Relaxed structures from a DFT study of these cases:
- a Si dangling bond (backed by three C) with added F near the interface of SiO2 on the polar faces of 4H-SiC (model 2)
- a Si dangling bond (backed by three C) near the interface of SiO2 on the polar faces of 4H-SiC (model 2)

They can include metastable forms and reference structures, such as a clean host or a free molecule. Learned potentials proposed many of the starting structures, and made any amorphous part.

A periodic cell (C91FH8O62Si119, charge +1), relaxed in r2SCAN:
281
Lattice="11.0972 0 0 -0.4268 11.089 0 -0.5752 0.4311 25.8088" pbc="T T T"
C 1.589 0.624 0.642
C 9.682 1.324 0.631
C 3.688 2.864 0.676
C 8.809 4.255 0.687
C 5.82 5.062 0.684
C 2.797 5.789 0.681
C -0.187 6.497 0.725
C 7.948 7.247 0.728
C 4.972 7.983 0.71
C 1.965 8.737 0.717
C 10.093 9.479 0.724
C 7.066 10.175 0.654
C 4.124 10.99 0.653
C 6.683 2.061 0.751
C 0.71 3.551 0.766
Si 3.698 9.229 1.233
Si 8.799 10.705 1.246
Si 6.252 0.353 1.334
Si 3.265 1.133 1.311
Si 0.284 1.82 1.313
Si 8.392 2.542 1.315
Si 5.398 3.308 1.299
Si 2.404 4.068 1.349
Si 10.503 4.758 1.334
Si 7.547 5.519 1.312
Si 4.51 6.283 1.311
Si 1.531 7.016 1.312
Si 9.647 7.752 1.302
Si 6.663 8.457 1.336
Si 0.708 9.992 1.272
C 3.718 9.258 3.139
C 6.245 0.355 3.227
C 3.262 1.112 3.213
C 0.271 1.823 3.217
C 8.384 2.562 3.219
C 5.394 3.326 3.208
C 2.403 4.06 3.241
C 10.5 4.75 3.204
C 7.527 5.522 3.218
C 4.526 6.273 3.217
C 1.547 7.013 3.195
C 9.651 7.749 3.196
C 6.673 8.482 3.231
C 0.697 9.99 3.173
C 8.771 10.719 3.16
Si -0.175 6.47 3.745
Si 2.023 8.767 3.721
Si 10.059 9.506 3.743
Si 1.554 0.608 3.843
Si 9.657 1.338 3.837
Si 6.671 2.086 3.843
Si 5.812 5.043 3.846
Si 7.951 7.25 3.843
Si 4.96 8.003 3.828
Si 7.09 10.211 3.842
Si 4.112 10.964 3.835
Si 3.689 2.834 3.857
Si 0.695 3.549 3.857
Si 8.797 4.283 3.851
Si 2.823 5.786 3.853
C -0.177 6.474 5.606
C 2.016 8.769 5.588
C 1.549 0.61 5.749
C 9.663 1.337 5.736
C 6.665 2.091 5.74
C 8.802 4.293 5.749
C 5.808 5.042 5.743
C 7.953 7.251 5.741
C 4.948 8.003 5.73
C 10.07 9.501 5.658
C 7.103 10.219 5.735
C 4.102 10.96 5.737
C 3.681 2.83 5.756
C 0.691 3.563 5.758
C 2.815 5.788 5.753
Si 0.271 8.243 5.809
Si 10.943 0.114 6.375
Si 7.951 0.866 6.366
Si 4.961 1.597 6.387
Si 1.975 2.336 6.397
Si 10.082 3.064 6.391
Si 7.09 3.815 6.39
Si 4.101 4.559 6.396
Si 1.107 5.297 6.38
Si 9.245 6.02 6.357
Si 6.233 6.765 6.366
Si 3.231 7.519 6.353
Si 8.383 8.98 6.351
Si 5.385 9.727 6.36
Si 2.395 10.459 6.366
F 0.552 7.975 7.399
C 8.396 8.987 8.247
C 7.953 0.881 8.255
C 4.959 1.598 8.295
C 1.97 2.334 8.304
C 10.085 3.066 8.299
C 7.09 3.822 8.298
C 4.094 4.564 8.303
C 1.099 5.31 8.317
C 9.274 6.021 8.268
C 6.238 6.766 8.261
C 3.203 7.526 8.268
C 5.384 9.725 8.252
C 2.384 10.444 8.296
C -0.592 11.191 8.291
Si 7.099 10.247 8.841
Si 1.54 0.607 8.937
Si 9.649 1.351 8.932
Si 6.672 2.095 8.93
Si 3.68 2.833 8.938
Si 0.689 3.562 8.948
Si 8.803 4.295 8.935
Si 5.805 5.052 8.935
Si 2.815 5.797 8.95
Si 7.975 7.24 8.851
Si 4.932 7.99 8.86
C 0.263 8.246 8.873
Si 4.115 10.954 8.914
Si 10.016 9.534 9.018
Si -0.186 6.43 9.12
Si 2.06 8.774 9.106
C 7.988 7.228 10.703
C 4.925 7.975 10.72
C 7.111 10.246 10.69
C 1.538 0.605 10.835
C 9.655 1.341 10.839
C 6.68 2.088 10.834
C 3.683 2.83 10.832
C 8.801 4.297 10.842
C 5.805 5.045 10.843
C 4.123 10.948 10.811
C 0.691 3.563 10.85
C 2.82 5.797 10.867
C 2.024 8.756 10.947
C 10.075 9.474 10.891
C -0.16 6.483 10.971
Si 6.673 8.482 11.145
Si 6.27 0.345 11.429
Si 3.261 1.095 11.447
Si 7.518 5.554 11.447
Si 0.258 1.845 11.498
Si 8.383 2.572 11.506
Si 5.394 3.308 11.489
Si 2.401 4.061 11.497
Si 10.497 4.763 11.54
Si 4.536 6.286 11.501
Si 9.624 7.73 11.503
Si 3.744 9.222 11.497
Si 0.707 9.977 11.514
Si 8.77 10.704 11.464
Si 1.567 7.031 11.573
C 6.669 8.472 12.872
C 6.297 0.312 13.34
C 3.267 1.079 13.328
C 7.505 5.587 13.346
C 0.24 1.854 13.422
C 8.396 2.573 13.448
C 5.402 3.282 13.409
C 2.404 4.066 13.398
C 10.489 4.793 13.413
C 9.603 7.735 13.42
C 3.773 9.212 13.387
C 0.702 9.966 13.395
C 8.758 10.66 13.35
C 4.547 6.295 13.491
C 1.557 7.078 13.477
Si 7.773 7.42 13.899
Si 5.209 8.06 13.925
Si 10.07 9.453 13.933
Si 7.04 9.969 13.875
Si 4.166 10.955 13.898
Si 1.544 0.619 13.966
Si 9.643 1.261 14.048
Si 6.697 2.021 14.022
Si 3.672 2.793 13.981
Si 8.772 4.355 14.011
Si 5.837 5.028 13.992
Si -0.182 6.53 14.028
Si 0.681 3.591 14.051
Si 2.806 5.8 14.093
Si 2.057 8.832 14.086
C 6.681 8.496 15.196
H 1.52 0.643 15.431
O 4.253 10.927 15.524
O 3.594 2.678 15.602
O 8.614 4.513 15.645
O 6.006 5.013 15.626
O 9.973 9.427 15.559
O 9.719 0.915 15.675
O 6.756 1.895 15.651
O 0.704 3.848 15.692
O 2.515 5.734 15.732
O -0.05 6.392 15.66
O 2.237 9.244 15.712
Si 1.021 5.342 16.322
H 6.698 8.511 16.28
Si 9.595 10.634 16.541
Si 7.316 4.82 16.576
Si 3.179 10.299 16.562
Si 3.559 2.063 17.088
O 2.917 0.552 17.2
Si 6.582 2.127 17.247
O 7.526 6.1 17.51
O 8.328 10.209 17.474
O -0.241 10.815 17.522
O 7.058 3.619 17.599
O 5.051 1.945 17.672
O 4.054 9.577 17.696
O 0.848 5.463 17.914
O 2.754 3.13 18.004
O 7.482 1.205 18.18
O 5.786 7.73 18.475
Si 7.923 11.099 18.777
O 0.73 1.861 18.873
Si 6.915 6.661 18.892
Si 4.488 8.588 18.875
Si 0.168 0.396 18.985
O 3.266 7.574 19.087
Si 1.924 2.796 19.356
O 9.725 0.478 19.485
Si 0.551 5.408 19.51
O 8.121 7.479 19.56
O 6.361 5.511 19.918
O 10.115 5.781 19.898
O -0.485 8.375 19.932
O 7.07 10.371 19.926
O 1.104 3.998 20.038
O 0.681 10.682 20.032
O 3.792 5.258 20.274
Si 9.512 7.239 20.307
O 4.756 9.343 20.285
O 5.336 0.813 20.355
O 2.94 2.104 20.394
O 1.418 6.448 20.386
Si 2.998 6.658 20.377
Si 5.7 10.562 20.76
Si 5.234 4.851 20.888
Si 0.208 9.451 20.938
Si 4.369 1.865 21.095
O 5.233 3.242 21.065
O 3.512 7.393 21.718
O 1.419 8.88 21.82
O 9.16 7.471 21.88
O 10.149 9.914 21.983
O 6.024 10.615 22.348
O 5.368 5.436 22.401
O 3.999 1.209 22.537
Si 2.718 8.426 22.652
Si 9.351 8.787 22.809
O 3.562 9.722 23.113
O 8.019 9.415 23.432
Si 6.992 10.648 23.634
Si 3.107 11.192 23.606
O 8.13 1.009 23.767
Si 5.504 4.697 23.822
O 1.49 11.065 23.843
O 7.018 4.178 23.92
O 4.589 3.36 24.023
O 2.719 4.931 24.028
O 2.436 7.633 24.031
O -0.425 1.141 24.061
O 1.888 2.503 24.099
O 10.248 8.302 24.07
O 9.371 3.378 24.177
O 0.452 6.001 24.198
O 8.955 6.01 24.174
Si 1.092 1.164 24.588
Si 9.285 1.808 24.57
Si 3.077 3.461 24.63
Si 8.383 4.578 24.651
Si 1.996 6.214 24.651
Si 10.26 6.817 24.703
O 4.147 0.601 25.029
O 5.233 5.76 25.039
O 6.213 10.386 25.034
H 7.329 7.694 25.44
H 4.453 8.38 25.425
H 1.352 9.155 25.432
H 9.535 9.877 25.44
H 6.097 2.436 25.466
H 0.15 3.988 25.481

A periodic cell (C91FH8O62Si119, charge +1), relaxed in r2SCAN:
281
Lattice="11.0972 0 0 -0.4268 11.089 0 -0.5752 0.4311 25.8088" pbc="T T T"
C 9.688 1.346 0.646
C 1.591 0.648 0.659
C 3.69 2.893 0.695
C 8.827 4.284 0.725
C 5.826 5.09 0.697
C 2.799 5.821 0.715
C 4.971 8.015 0.737
C 7.078 10.202 0.661
C 4.126 11.008 0.675
C 6.691 2.088 0.76
C 0.712 3.59 0.807
C -0.178 6.53 0.764
C 7.966 7.272 0.754
C 1.963 8.759 0.755
C 10.1 9.496 0.752
Si 6.259 0.377 1.337
Si 3.268 1.159 1.321
Si 0.289 1.851 1.327
Si 8.401 2.566 1.331
Si 5.405 3.333 1.309
Si 7.553 5.545 1.331
Si 4.516 6.31 1.329
Si 6.676 8.485 1.336
Si 3.687 9.253 1.276
Si 0.707 10.018 1.304
Si 8.815 10.724 1.273
Si 2.412 4.1 1.378
Si 10.513 4.804 1.394
Si 1.533 7.044 1.367
Si 9.661 7.777 1.357
C 6.254 0.376 3.229
C 3.266 1.138 3.22
C 0.278 1.861 3.227
C 8.395 2.587 3.231
C 5.401 3.348 3.218
C 7.53 5.545 3.237
C 4.537 6.3 3.234
C 6.693 8.514 3.222
C 3.691 9.276 3.188
C 0.692 10.023 3.2
C 8.8 10.733 3.189
C 2.415 4.096 3.273
C 10.516 4.816 3.275
C 1.552 7.045 3.258
C 9.668 7.774 3.252
Si 1.554 0.639 3.847
Si 9.669 1.359 3.844
Si 6.681 2.107 3.846
Si 4.983 8.041 3.806
Si 1.967 8.799 3.804
Si 10.09 9.51 3.834
Si 7.112 10.239 3.837
Si 4.115 10.987 3.836
Si 3.696 2.855 3.864
Si 0.703 3.584 3.878
Si 8.806 4.311 3.868
Si 5.817 5.064 3.858
Si 2.839 5.822 3.888
Si -0.151 6.545 3.879
Si 7.96 7.276 3.855
C 1.547 0.643 5.744
C 9.676 1.367 5.737
C 6.673 2.111 5.743
C 7.957 7.269 5.745
C 4.996 8.052 5.682
C 1.951 8.817 5.679
C 10.095 9.504 5.731
C 7.125 10.253 5.723
C 4.112 10.989 5.731
C 3.684 2.844 5.761
C 0.707 3.589 5.775
C 8.805 4.311 5.759
C 5.806 5.055 5.762
C 2.846 5.846 5.82
C -0.143 6.537 5.774
Si 3.268 7.651 6.231
Si 5.42 9.776 6.331
Si 10.942 0.132 6.38
Si 7.97 0.892 6.36
Si 4.974 1.611 6.383
Si 1.977 2.349 6.398
Si 10.09 3.084 6.39
Si 7.096 3.83 6.393
Si 4.105 4.552 6.42
Si 1.134 5.308 6.415
Si 9.242 6.032 6.377
Si 6.237 6.786 6.351
Si 0.273 8.272 6.366
Si 8.391 9.003 6.352
Si 2.398 10.515 6.36
C 3.333 8.032 8.08
C 7.98 0.906 8.248
C 6.204 6.777 8.245
C 8.386 8.987 8.239
C 5.468 9.819 8.222
C 4.994 1.558 8.287
C 1.963 2.322 8.309
C 10.067 3.059 8.296
C 7.087 3.826 8.298
C 4.113 4.38 8.336
C 1.085 5.236 8.332
C 9.25 6.009 8.263
C 0.272 8.242 8.277
C 2.401 10.522 8.271
C -0.591 11.198 8.288
F 3.444 6.589 8.519
Si 7.963 7.239 8.83
Si 5.052 8.151 8.831
Si 7.151 10.284 8.829
Si 1.525 0.615 8.931
Si 9.658 1.346 8.926
Si 6.686 2.094 8.925
Si 8.797 4.299 8.929
Si 5.792 5.032 8.938
Si -0.161 6.518 8.942
Si 1.909 8.849 8.931
Si 10.073 9.468 8.905
Si 4.136 10.954 8.901
Si 3.701 2.702 8.95
Si 0.643 3.503 8.952
Si 2.706 5.271 9.145
C 7.967 7.212 10.678
C 4.9 7.957 10.668
C 7.106 10.236 10.673
C 1.529 0.582 10.828
C 9.647 1.325 10.828
C 6.675 2.072 10.828
C 3.674 2.777 10.848
C 8.79 4.284 10.828
C 5.793 5.022 10.836
C -0.165 6.503 10.836
C 1.974 8.713 10.803
C 10.073 9.448 10.8
C 4.117 10.925 10.791
C 0.677 3.529 10.852
C 2.79 5.693 10.927
Si 6.663 8.47 11.117
Si 6.266 0.325 11.416
Si 7.509 5.541 11.428
Si 9.62 7.722 11.432
Si 3.699 9.194 11.417
Si 8.776 10.674 11.418
Si 3.25 1.049 11.451
Si 0.24 1.813 11.499
Si 8.379 2.557 11.497
Si 5.386 3.28 11.489
Si 10.49 4.775 11.478
Si 4.526 6.257 11.475
Si 1.53 7.007 11.496
Si 0.682 9.939 11.455
Si 2.377 3.971 11.564
C 6.645 8.452 12.84
C 6.286 0.289 13.323
C 3.256 1.045 13.329
C 7.49 5.569 13.322
C 3.74 9.182 13.32
C 0.689 9.934 13.344
C 8.752 10.633 13.31
C 0.228 1.83 13.419
C 8.388 2.554 13.435
C 5.391 3.261 13.408
C 2.391 4.016 13.433
C 10.482 4.789 13.365
C 1.54 7.054 13.412
C 9.59 7.717 13.362
C 4.529 6.274 13.457
Si 7.03 9.947 13.843
Si 1.529 0.581 13.947
Si 7.759 7.401 13.86
Si 5.186 8.04 13.885
Si 10.057 9.427 13.894
Si 4.154 10.914 13.87
Si 9.628 1.232 14.026
Si 6.69 1.997 14.011
Si 3.67 2.752 13.995
Si 0.654 3.572 14.047
Si 8.761 4.343 13.985
Si 5.824 5.014 13.975
Si -0.198 6.521 13.981
Si 2.038 8.803 14.037
Si 2.785 5.781 14.062
C 6.665 8.476 15.161
H 1.495 0.577 15.412
O 9.961 9.401 15.522
O 4.254 10.853 15.494
O 6.753 1.863 15.638
O 3.614 2.634 15.613
O 8.597 4.502 15.62
O 5.995 5.031 15.606
O -0.069 6.4 15.615
O 9.696 0.881 15.651
O 0.659 3.855 15.683
O 2.485 5.738 15.699
O 2.225 9.2 15.668
H 6.683 8.489 16.246
Si 0.992 5.353 16.297
Si 3.17 10.242 16.533
Si 9.584 10.602 16.516
Si 7.301 4.816 16.558
Si 3.573 2.004 17.093
O 2.914 0.5 17.17
Si 6.588 2.1 17.233
O 7.531 6.08 17.51
O 8.321 10.185 17.459
O -0.246 10.789 17.491
O 7.01 3.612 17.567
O 5.066 1.856 17.668
O 4.031 9.522 17.678
O 0.83 5.482 17.89
O 2.78 3.079 18.008
O 7.537 1.224 18.162
O 5.792 7.715 18.465
Si 7.932 11.085 18.763
O 0.746 1.822 18.86
Si 6.915 6.642 18.891
Si 4.489 8.562 18.873
Si 0.18 0.357 18.961
O 3.279 7.54 19.103
Si 1.926 2.771 19.351
O 9.742 0.433 19.475
Si 0.546 5.404 19.491
O 8.113 7.457 19.577
O 6.349 5.493 19.911
O 10.112 5.768 19.895
O -0.488 8.356 19.929
O 7.055 10.38 19.906
O 1.092 3.983 19.991
O 0.699 10.642 20.002
O 3.784 5.234 20.309
Si 9.509 7.224 20.318
O 4.761 9.331 20.276
O 5.308 0.799 20.358
O 2.927 2.108 20.422
O 1.415 6.428 20.383
Si 2.996 6.637 20.398
Si 5.694 10.56 20.757
Si 5.237 4.838 20.903
Si 0.212 9.433 20.93
Si 4.361 1.861 21.112
O 5.24 3.23 21.078
O 3.502 7.381 21.737
O 1.415 8.864 21.824
O 9.174 7.468 21.892
O 10.157 9.911 21.971
O 6.035 10.628 22.343
O 5.392 5.434 22.409
O 4.004 1.221 22.561
Si 2.715 8.429 22.663
Si 9.36 8.794 22.814
O 3.557 9.734 23.1
O 8.026 9.432 23.42
Si 7.006 10.668 23.631
Si 3.107 11.197 23.622
O 8.142 1.032 23.765
Si 5.513 4.718 23.843
O 1.49 11.079 23.86
O 4.589 3.387 24.042
O 7.026 4.203 23.969
O -0.419 1.163 24.074
O 1.897 2.52 24.118
O 2.715 4.96 24.057
O 2.44 7.658 24.055
O 10.248 8.326 24.087
O 9.38 3.403 24.203
O 0.453 6.032 24.235
O 8.96 6.039 24.211
Si 1.096 1.182 24.606
Si 9.29 1.829 24.584
Si 3.077 3.489 24.65
Si 8.398 4.604 24.689
Si 1.996 6.244 24.685
Si 10.263 6.85 24.741
O 4.155 0.586 25.047
O 6.237 10.408 25.036
O 5.231 5.791 25.05
H 6.11 2.465 25.476
H 0.142 4.049 25.521
H 7.379 7.716 25.465
H 4.431 8.423 25.451
H 1.348 9.164 25.471
H 9.539 9.874 25.47

A periodic cell (C91FH8O62Si119, net moment 1 μB), relaxed in r2SCAN:
281
Lattice="11.0972 0 0 -0.4268 11.089 0 -0.5752 0.4311 25.8088" pbc="T T T"
C 1.591 0.626 0.638
C 9.683 1.323 0.632
C 3.69 2.864 0.677
C 8.81 4.255 0.692
C 5.82 5.063 0.69
C 2.8 5.788 0.68
C -0.186 6.498 0.728
C 7.945 7.247 0.722
C 4.97 7.985 0.716
C 1.964 8.737 0.721
C 10.094 9.479 0.725
C 7.068 10.175 0.66
C 4.125 10.988 0.661
C 6.685 2.061 0.754
C 0.71 3.553 0.769
Si 6.254 0.352 1.342
Si 3.265 1.132 1.317
Si 0.286 1.821 1.319
Si 8.394 2.542 1.322
Si 5.4 3.308 1.306
Si 10.505 4.762 1.349
Si 7.548 5.521 1.319
Si 4.51 6.285 1.32
Si 1.534 7.016 1.322
Si 9.642 7.752 1.308
Si 6.663 8.457 1.343
Si 3.694 9.228 1.251
Si 0.708 9.994 1.282
Si 8.802 10.702 1.262
Si 2.405 4.069 1.356
C 3.708 9.255 3.149
C 6.246 0.354 3.231
C 3.263 1.113 3.216
C 0.271 1.826 3.219
C 8.386 2.562 3.222
C 5.395 3.325 3.211
C 2.404 4.059 3.244
C 10.503 4.761 3.211
C 7.526 5.521 3.222
C 4.527 6.272 3.222
C 1.558 7.003 3.192
C 9.634 7.744 3.188
C 6.67 8.482 3.235
C 0.702 10.005 3.168
C 8.78 10.712 3.165
Si 1.553 0.607 3.846
Si 9.659 1.33 3.84
Si 6.674 2.084 3.846
Si 5.814 5.044 3.85
Si -0.168 6.502 3.776
Si 7.952 7.252 3.847
Si 4.955 8.007 3.834
Si 1.993 8.759 3.754
Si 10.086 9.479 3.779
Si 7.099 10.21 3.845
Si 4.109 10.958 3.84
Si 3.689 2.833 3.861
Si 0.692 3.554 3.861
Si 8.803 4.287 3.855
Si 2.822 5.787 3.857
C -0.18 6.441 5.631
C 2.052 8.776 5.616
C 9.663 1.345 5.739
C 6.666 2.092 5.743
C 5.809 5.042 5.747
C 7.959 7.253 5.747
C 4.957 8 5.734
Si 0.272 8.246 5.682
C 10.047 9.525 5.681
C 7.097 10.221 5.739
C 4.104 10.967 5.741
C 1.549 0.605 5.755
C 3.682 2.831 5.76
C 0.695 3.556 5.762
C 8.797 4.293 5.752
C 2.815 5.789 5.758
Si 10.933 0.109 6.379
Si 7.954 0.865 6.363
Si 4.963 1.597 6.385
Si 1.974 2.329 6.395
Si 10.083 3.067 6.387
Si 7.091 3.814 6.387
Si 4.099 4.561 6.395
Si 1.1 5.295 6.383
Si 9.256 6.017 6.36
Si 6.241 6.767 6.364
Si 3.233 7.527 6.357
Si 8.389 8.99 6.355
Si 5.382 9.728 6.356
Si 2.4 10.451 6.37
F 0.522 7.997 7.36
C 7.954 0.881 8.257
C 4.961 1.598 8.296
C 1.972 2.333 8.307
C 10.085 3.068 8.3
C 7.091 3.822 8.3
C 4.096 4.563 8.306
C 1.104 5.306 8.321
C 9.27 6.019 8.274
C 6.24 6.765 8.264
C 3.207 7.521 8.272
C 8.393 8.986 8.255
C 5.383 9.725 8.254
C 2.386 10.449 8.302
C -0.591 11.195 8.298
Si 7.976 7.241 8.85
C 0.265 8.245 8.827
Si 7.099 10.245 8.838
Si 1.54 0.606 8.935
Si 9.651 1.352 8.928
Si 6.673 2.094 8.925
Si 3.68 2.833 8.934
Si 0.691 3.563 8.944
Si 8.805 4.297 8.931
Si 5.806 5.052 8.931
Si 2.815 5.797 8.946
Si 4.931 7.989 8.856
Si 4.114 10.954 8.911
Si 10.023 9.527 9.008
Si -0.181 6.44 9.1
Si 2.051 8.769 9.084
C 7.987 7.229 10.706
C 4.926 7.975 10.721
C 7.109 10.247 10.692
C 1.538 0.607 10.839
C 9.654 1.343 10.841
C 6.68 2.089 10.836
C 3.683 2.831 10.833
C 8.801 4.298 10.844
C 5.806 5.046 10.844
C 4.122 10.95 10.812
C 0.691 3.563 10.851
C 2.821 5.796 10.87
C 2.02 8.755 10.936
C 10.072 9.477 10.889
C -0.159 6.487 10.961
Si 6.673 8.483 11.143
Si 6.269 0.346 11.425
Si 3.261 1.095 11.444
Si 7.519 5.556 11.444
Si 0.258 1.846 11.494
Si 8.383 2.574 11.502
Si 5.394 3.309 11.485
Si 2.401 4.062 11.494
Si 10.498 4.768 11.531
Si 4.535 6.287 11.496
Si 9.626 7.733 11.493
Si 3.739 9.221 11.487
Si 0.705 9.976 11.505
Si 8.77 10.705 11.459
Si 1.565 7.033 11.562
C 6.669 8.474 12.871
C 6.297 0.313 13.341
C 3.268 1.081 13.329
C 7.505 5.588 13.347
C 0.24 1.855 13.423
C 8.395 2.574 13.45
C 5.402 3.284 13.41
C 2.404 4.066 13.399
C 10.489 4.795 13.41
C 9.602 7.737 13.417
C 3.771 9.212 13.383
C 0.702 9.966 13.392
C 8.757 10.662 13.351
C 4.547 6.296 13.49
C 1.557 7.078 13.473
Si 7.773 7.421 13.895
Si 5.208 8.061 13.921
Si 10.069 9.454 13.928
Si 7.04 9.971 13.872
Si 4.165 10.955 13.893
Si 1.544 0.619 13.961
Si 9.642 1.263 14.045
Si 6.697 2.022 14.018
Si 3.672 2.794 13.979
Si 0.68 3.592 14.046
Si 8.772 4.357 14.007
Si 5.836 5.03 13.989
Si -0.183 6.533 14.021
Si 2.805 5.802 14.086
Si 2.055 8.832 14.079
C 6.68 8.498 15.195
H 1.52 0.639 15.427
O 4.252 10.926 15.522
O 3.594 2.678 15.603
O 8.614 4.512 15.644
O 6.005 5.018 15.626
O 9.974 9.429 15.557
O 9.719 0.919 15.676
O 6.756 1.895 15.651
O 0.702 3.851 15.69
O 2.514 5.737 15.729
O -0.051 6.395 15.656
O 2.236 9.24 15.71
Si 1.02 5.345 16.313
H 6.698 8.512 16.279
Si 9.594 10.636 16.536
Si 7.315 4.821 16.572
Si 3.177 10.296 16.556
Si 3.56 2.058 17.086
O 2.917 0.548 17.201
Si 6.582 2.128 17.243
O 7.529 6.097 17.512
O 8.327 10.213 17.473
O -0.244 10.814 17.523
O 7.051 3.622 17.597
O 5.052 1.939 17.672
O 4.05 9.574 17.695
O 0.849 5.465 17.908
O 2.756 3.122 18.007
O 7.489 1.215 18.181
O 5.787 7.729 18.47
Si 7.922 11.102 18.776
O 0.732 1.854 18.88
Si 6.914 6.659 18.891
Si 4.489 8.586 18.872
Si 0.168 0.389 18.987
O 3.27 7.567 19.084
Si 1.924 2.793 19.358
O 9.725 0.475 19.487
Si 0.552 5.409 19.502
O 8.118 7.476 19.563
O 6.354 5.51 19.916
O 10.115 5.78 19.89
O -0.488 8.371 19.928
O 7.065 10.376 19.921
O 1.101 3.997 20.03
O 0.679 10.674 20.033
O 3.789 5.254 20.277
Si 9.51 7.236 20.307
O 4.759 9.34 20.282
O 5.327 0.809 20.352
O 2.937 2.108 20.403
O 1.417 6.448 20.379
Si 2.998 6.656 20.377
Si 5.697 10.563 20.762
Si 5.232 4.849 20.893
Si 0.205 9.444 20.942
Si 4.367 1.863 21.101
O 5.234 3.24 21.061
O 3.511 7.396 21.713
O 1.414 8.868 21.82
O 9.163 7.464 21.878
O 10.142 9.906 21.979
O 6.024 10.622 22.347
O 5.367 5.434 22.403
O 4.003 1.208 22.54
Si 2.716 8.424 22.655
Si 9.347 8.78 22.812
O 3.558 9.725 23.099
O 8.006 9.405 23.414
Si 6.994 10.648 23.637
Si 3.104 11.192 23.611
O 8.141 1.004 23.76
Si 5.505 4.698 23.829
O 1.486 11.068 23.834
O 7.021 4.185 23.919
O 4.589 3.361 24.019
O 2.718 4.93 24.025
O 2.446 7.629 24.03
O -0.421 1.148 24.056
O 1.896 2.501 24.093
O 10.244 8.299 24.069
O 9.366 3.375 24.177
O 0.456 6.01 24.195
O 8.961 6.006 24.174
Si 1.094 1.167 24.593
Si 9.288 1.806 24.578
Si 3.078 3.462 24.636
Si 8.385 4.578 24.661
Si 1.999 6.213 24.659
Si 10.262 6.816 24.713
O 4.146 0.589 25.032
O 5.229 5.759 25.041
O 6.218 10.388 25.034
H 7.315 7.69 25.435
H 4.448 8.383 25.432
H 1.354 9.156 25.436
H 9.536 9.88 25.442
H 6.099 2.434 25.47
H 0.15 3.992 25.483
